Relaxed point defects in MnNi5O6 (C2/m)

Each is one defect in a periodic cell, named by the atoms that it adds and removes. Nearby atoms may have rearranged, and its site needn't be the most stable one. Unless it was free, the lattice is the bulk crystal's, which may come from another functional.

One Ni vacancy (Mn8Ni39O48), relaxed in r2SCAN+U:
95
Lattice="3.4497 0 -9.7498 -5.1763 -8.9602 -0.0005 0 17.9204 0" pbc="T T T"
Ni -1.725 -5.994 -9.723
Mn -1.718 -0.003 -9.744
Ni 0.885 1.48 -9.713
Ni -1.727 2.988 -9.739
Ni 0.857 7.482 -9.741
Mn 0.86 13.429 -9.744
Ni 3.434 14.943 -9.735
Mn -1.763 -8.895 -9.639
O 1.633 3.167 -8.677
O 1.606 -0.087 -8.585
O 1.706 5.951 -8.57
O -0.73 10.515 -8.584
O -0.92 -4.482 -8.505
O -0.871 -1.553 -8.514
O -0.839 1.541 -8.516
O -0.889 4.487 -8.523
O -0.839 7.425 -8.516
O 1.684 8.944 -8.5
O 1.766 11.923 -8.503
O 1.749 14.96 -8.5
Ni -2.588 -4.508 -7.313
Ni -0.002 -2.977 -7.318
Ni 0.04 0.033 -7.311
Ni 0.017 2.968 -7.302
Ni -0.013 5.978 -7.308
Ni 2.585 7.463 -7.315
Ni -0.043 8.992 -7.315
Ni 2.586 10.453 -7.311
Ni -0.025 11.923 -7.324
Ni 2.582 13.445 -7.308
Ni 2.586 16.48 -7.311
O -1.734 -2.971 -6.094
O 0.834 -1.534 -6.11
O -1.688 -0.011 -6.128
O -1.777 2.965 -6.115
O 0.918 4.478 -6.122
O -1.76 6 -6.118
O 0.864 7.408 -6.121
O 0.836 10.5 -6.106
O 0.841 13.447 -6.066
O 0.727 1.556 -6.045
O -1.608 8.874 -6.038
O -1.631 -5.793 -5.949
Mn 1.762 0.066 -4.986
Ni -0.862 -1.478 -4.891
Ni -0.879 1.493 -4.864
Ni 1.728 2.961 -4.91
Mn -0.859 4.469 -4.881
Ni -3.438 5.986 -4.884
Ni 1.727 5.974 -4.881
Ni -0.853 7.452 -4.867
Mn 1.718 8.957 -4.881
Ni -0.878 10.439 -4.904
Ni 1.724 11.942 -4.873
Mn -0.856 13.452 -4.868
O -2.564 -4.475 -3.677
O 0.016 11.935 -3.651
O -0.038 14.845 -3.728
O -2.557 -1.535 -3.641
O -0.033 -0.033 -3.622
O -2.574 1.536 -3.621
O 0.034 2.957 -3.624
O -2.636 4.479 -3.628
O 0.036 5.998 -3.633
O -2.606 7.409 -3.613
O -0.038 8.968 -3.616
O -2.56 10.494 -3.645
Ni -4.31 -7.479 -2.439
Ni -4.306 -4.492 -2.442
Ni -1.732 -2.987 -2.432
Ni -4.31 -1.492 -2.439
Ni -1.712 -0.005 -2.426
Ni -4.31 1.493 -2.435
Ni -1.712 2.983 -2.433
Ni -4.312 4.461 -2.437
Ni -1.71 5.97 -2.445
Ni -4.312 7.485 -2.438
Ni -1.733 8.954 -2.448
Ni -1.723 11.938 -2.441
O -3.471 -6.002 -1.259
O -0.842 -1.551 -1.26
O -3.407 0.013 -1.257
O -3.414 8.929 -1.254
O -3.475 -2.961 -1.249
O -0.884 1.535 -1.231
O -3.438 3.016 -1.185
O -0.836 4.484 -1.233
O -0.89 7.424 -1.238
O -0.868 10.496 -1.245
O -0.811 13.439 -1.244
O -3.414 5.886 -1.149
Ni -2.597 -1.508 -0.008
Mn -2.594 4.493 -0.008
Ni 0.003 5.969 -0.007
Ni -2.571 10.452 -0.011
